Relaxed structures from a DFT study of gaseous c-C5F10; name: decafluorocyclopentane

They can include metastable forms and fragments. An ion may have rearranged or come apart. Learned potentials proposed many of the starting structures.

The neutral form of the molecule with SMILES FC1(F)C(F)(F)C(F)(F)C(F)(F)C1(F)F (5 C and 10 F atoms, singlet), relaxed in ωB97X-D3(BJ):
15
pbc="F F F"
F -1.437 0.392 1.501
C -1.176 0.534 0.184
F -2.2 1.15 -0.415
C -0.884 -0.866 -0.417
F -1.766 -1.791 -0.022
F -0.898 -0.771 -1.763
C 0.568 -1.187 0.05
F 1.193 -2.005 -0.807
F 0.52 -1.765 1.263
C 1.294 0.211 0.156
F 1.91 0.328 1.342
F 2.197 0.344 -0.826
C 0.167 1.305 0.021
F 0.3 2.269 0.94
F 0.214 1.851 -1.207

The cation of the molecule with SMILES FC1(F)C(F)(F)C(F)(F)C(F)(F)C1(F)F (5 C and 10 F atoms, charge +1, doublet), relaxed in ωB97X-D3(BJ):
15
pbc="F F F"
F 1.295 0.344 1.488
C 1.258 0.069 0.17
F 2.476 -0.003 -0.341
C 0.495 -1.276 -0.004
F 0.958 -2.207 0.823
F 0.541 -1.687 -1.268
C -1.024 -1.035 0.355
F -1.35 -1.081 1.594
F -1.908 -1.497 -0.449
C -1.074 1.048 -0.041
F -1.994 1.151 -0.926
F -1.378 1.535 1.105
C 0.425 1.191 -0.514
F 0.436 1.049 -1.837
F 0.844 2.399 -0.154

The anion of the molecule with SMILES FC1(F)C(F)(F)C(F)(F)C(F)(F)C1(F)F (5 C and 10 F atoms, charge -1, doublet), relaxed in ωB97X-D3(BJ):
15
pbc="F F F"
F 1.881 0.99 -1.121
C 1.125 0.625 -0.005
F 1.908 1.114 1.038
C 0.937 -0.878 0.085
F 1.605 -1.422 1.178
F 1.547 -1.545 -0.981
C -0.554 -1.153 0.14
F -0.949 -1.652 1.384
F -0.925 -2.179 -0.715
C -1.264 0.145 -0.192
F -2.384 0.34 0.598
F -1.808 0.123 -1.479
C -0.252 1.262 -0.027
F -0.499 2.014 1.125
F -0.369 2.216 -1.026

The neutral form of the molecule with SMILES F[C]1C(F)(F)C(F)(F)C(F)(F)C1(F)F (5 C and 9 F atoms, doublet), relaxed in ωB97X-D3(BJ):
14
pbc="F F F"
F 0.7 -2.331 0.987
C 0.35 -1.167 0.497
C -1.018 -0.898 -0.041
F -2.005 -1.287 0.795
F -1.231 -1.514 -1.235
C -0.998 0.654 -0.236
F -1.404 1.241 0.908
F -1.777 1.057 -1.247
C 0.503 1.001 -0.471
F 0.782 2.278 -0.185
F 0.806 0.753 -1.762
C 1.288 -0.006 0.431
F 2.49 -0.324 -0.096
F 1.513 0.544 1.654

The cation of the molecule with SMILES F[C]1C(F)(F)C(F)(F)C(F)(F)C1(F)F (5 C and 9 F atoms, charge +1, singlet), relaxed in ωB97X-D3(BJ):
14
pbc="F F F"
F 0.702 -2.291 0.953
C 0.365 -1.192 0.501
C -1.058 -0.87 -0.014
F -2.004 -1.304 0.791
F -1.068 -1.509 -1.198
C -1.011 0.69 -0.214
F -1.35 1.253 0.954
F -1.816 1.073 -1.191
C 0.498 1.014 -0.518
F 0.81 2.271 -0.257
F 0.761 0.693 -1.794
C 1.315 0.021 0.386
F 2.51 -0.296 -0.061
F 1.346 0.447 1.663

The anion of the molecule with SMILES F[C]1C(F)(F)C(F)(F)C(F)(F)C1(F)F (5 C and 9 F atoms, charge -1, singlet), relaxed in ωB97X-D3(BJ):
14
pbc="F F F"
F 0.795 -2.481 0.502
C 0.382 -1.192 0.243
C -0.918 -0.931 -0.28
F -1.995 -1.514 0.406
F -1.198 -1.379 -1.599
C -1.008 0.607 -0.223
F -1.712 1.013 0.871
F -1.635 1.157 -1.298
C 0.458 1.101 -0.115
F 0.541 2.236 0.63
F 0.925 1.427 -1.353
C 1.246 -0.085 0.48
F 2.527 -0.159 -0.091
F 1.594 0.199 1.827
